Relaxed structures: In0.6875Al0.3125As/In0.5Ga0.5Sb on GaSb(001)

Each layer is strained to the substrate's lattice, and an alloy is one quasirandom cell.

A superlattice of the two layers (Al6As24Ga12In30Sb24), relaxed in r2SCAN:
96
Lattice="8.6394 0 0 0 8.6394 0 0 0 36.8935" pbc="T T T"
In 8.63 4.338 0.639
In 4.327 4.338 0.67
Al 4.33 8.622 0.695
In 8.632 8.62 0.692
As 6.368 0.008 2.111
As 2.152 4.335 2.141
As 2.273 8.619 2.099
As 6.487 4.306 2.151
In 2.198 2.16 3.63
In 6.443 6.475 3.617
In 6.442 2.159 3.663
In 2.2 6.476 3.66
As 0.007 2.15 5.107
As 8.621 6.489 5.077
As 4.312 2.263 5.224
As 4.344 6.373 5.195
Al 4.336 4.336 6.607
In 8.614 4.337 6.599
In 4.341 8.623 6.594
In 8.613 8.623 6.593
As 2.267 4.424 7.979
As 2.157 8.538 8.04
As 6.478 0.002 8.132
As 6.364 4.319 8.07
In 2.196 2.168 9.384
Al 6.444 2.16 9.392
Al 2.193 6.478 9.377
Al 6.446 6.479 9.384
As 0.001 6.457 10.606
As 8.537 2.18 10.698
As 4.318 6.585 10.723
As 4.423 2.057 10.815
In 8.623 8.616 12.145
In 4.335 4.343 12.158
In 8.621 4.343 12.187
Al 4.336 8.621 12.182
As 2.253 0.006 13.557
As 2.175 4.309 13.642
As 6.384 8.618 13.587
As 6.462 4.338 13.675
In 2.197 2.142 15.139
In 6.444 2.142 15.112
In 2.196 6.493 15.104
In 6.443 6.497 15.151
As 8.624 2.228 16.596
As 0.009 6.418 16.584
As 4.338 2.142 16.705
As 4.309 6.487 16.693
Ga 8.62 4.332 17.936
Ga 4.325 4.324 17.991
Ga 4.333 8.623 18.02
In 8.625 8.635 18.044
Sb 2.142 4.317 19.45
Sb 6.485 4.384 19.517
Sb 2.27 0.007 19.607
Sb 6.369 8.564 19.67
In 2.196 6.428 21.249
Ga 6.438 6.426 21.187
In 2.208 2.216 21.26
In 6.442 2.205 21.254
Sb 8.521 6.47 22.778
Sb 0.004 2.15 22.923
Sb 4.436 6.376 22.899
Sb 4.327 2.271 23.046
Ga 4.372 4.373 24.594
In 8.604 4.36 24.578
In 4.359 8.598 24.585
In 8.589 8.582 24.584
Sb 2.263 4.428 26.144
Sb 6.39 4.324 26.265
Sb 2.154 8.531 26.268
Sb 6.475 0.003 26.387
In 2.194 2.203 27.82
Ga 6.444 2.204 27.842
Ga 2.197 6.434 27.829
Ga 6.451 6.442 27.833
Sb 0.002 6.364 29.296
Sb 8.542 2.291 29.403
Sb 4.328 6.466 29.398
Sb 4.418 2.162 29.507
In 8.607 8.611 30.925
Ga 4.354 4.353 30.983
Ga 8.593 4.369 31.01
Ga 4.372 8.595 30.96
Sb 2.169 4.328 32.454
Sb 2.254 8.638 32.478
Sb 6.455 4.428 32.588
Sb 6.404 8.533 32.613
In 2.21 2.162 34.193
In 6.438 2.16 34.214
In 2.199 6.483 34.207
Ga 6.435 6.482 34.247
Sb 8.557 6.494 35.787
Sb 0.013 2.145 35.861
Sb 4.396 6.562 35.908
Sb 4.314 2.076 35.986
